Relaxed structures: Fm-3m Au(100) on Pm-3m FeRh(110)

3 cells of Au(100) on 2 of FeRh(110), with [011] along [001]; the film is strained by +2.6% and −3.2% in the plane and +0.2% along its normal. The learned potential PET-MAD placed the film on the substrate, for up to three pairs of terminations. DFT then relaxed up to 6 Å on each side of the interface, with the rest of the substrate held and the rest of the film rigid, and the same atoms of each slab alone.

The interface (Au18Fe12Rh12), relaxed in r2SCAN+rVV10:
42
Lattice="2.9844 0 0 0 8.4411 0 0 0 38.4" pbc="T T F"
Rh 1.492 0 7.562
Fe 0 2.11 7.562
Rh 1.492 4.221 7.562
Fe 0 6.331 7.562
Fe 0 0 9.673
Rh 1.492 2.11 9.673
Fe 0 4.221 9.673
Rh 1.492 6.331 9.673
Rh 1.492 0 11.783
Fe 0 2.11 11.783
Rh 1.492 4.221 11.783
Fe 0 6.331 11.783
Fe 0 0.008 13.895
Rh 1.492 2.107 13.902
Fe 0 4.208 13.894
Rh 1.492 6.329 13.86
Fe 0 6.329 15.923
Rh 1.492 0.009 16.006
Rh 1.492 4.207 16.006
Fe 2.984 2.108 16.054
Rh 1.492 6.327 17.878
Rh 1.491 2.107 18.06
Fe 2.983 4.229 18.227
Fe 2.983 8.427 18.227
Au 0.004 6.33 20.177
Au 1.489 0.558 20.385
Au 1.489 3.658 20.384
Au 2.98 2.108 22.363
Au 2.973 4.905 22.54
Au 2.974 7.752 22.541
Au 1.483 0.724 24.54
Au 1.482 3.492 24.54
Au 1.481 6.328 24.558
Au 2.974 2.107 26.598
Au 2.974 4.92 26.598
Au 2.974 7.734 26.598
Au 1.478 0.694 28.672
Au 1.478 3.507 28.672
Au 1.478 6.321 28.672
Au 2.971 2.102 30.722
Au 2.971 4.915 30.722
Au 2.971 7.729 30.722

The strained slab of Fm-3m Au(100) alone (Au18), relaxed in r2SCAN+rVV10:
18
Lattice="2.9844 0 0 0 8.4411 0 0 0 24" pbc="T T F"
Au 1.478 0.705 6.934
Au 1.478 3.518 6.934
Au 1.478 6.332 6.934
Au 2.97 2.112 8.936
Au 2.97 4.925 8.936
Au 2.97 7.739 8.936
Au 1.477 0.705 10.976
Au 1.477 3.519 10.976
Au 1.477 6.333 10.976
Au 2.969 2.112 13.031
Au 2.969 4.926 13.031
Au 2.969 7.74 13.031
Au 1.474 0.699 15.105
Au 1.474 3.513 15.105
Au 1.474 6.326 15.105
Au 2.967 2.107 17.155
Au 2.967 4.921 17.155
Au 2.967 7.735 17.155
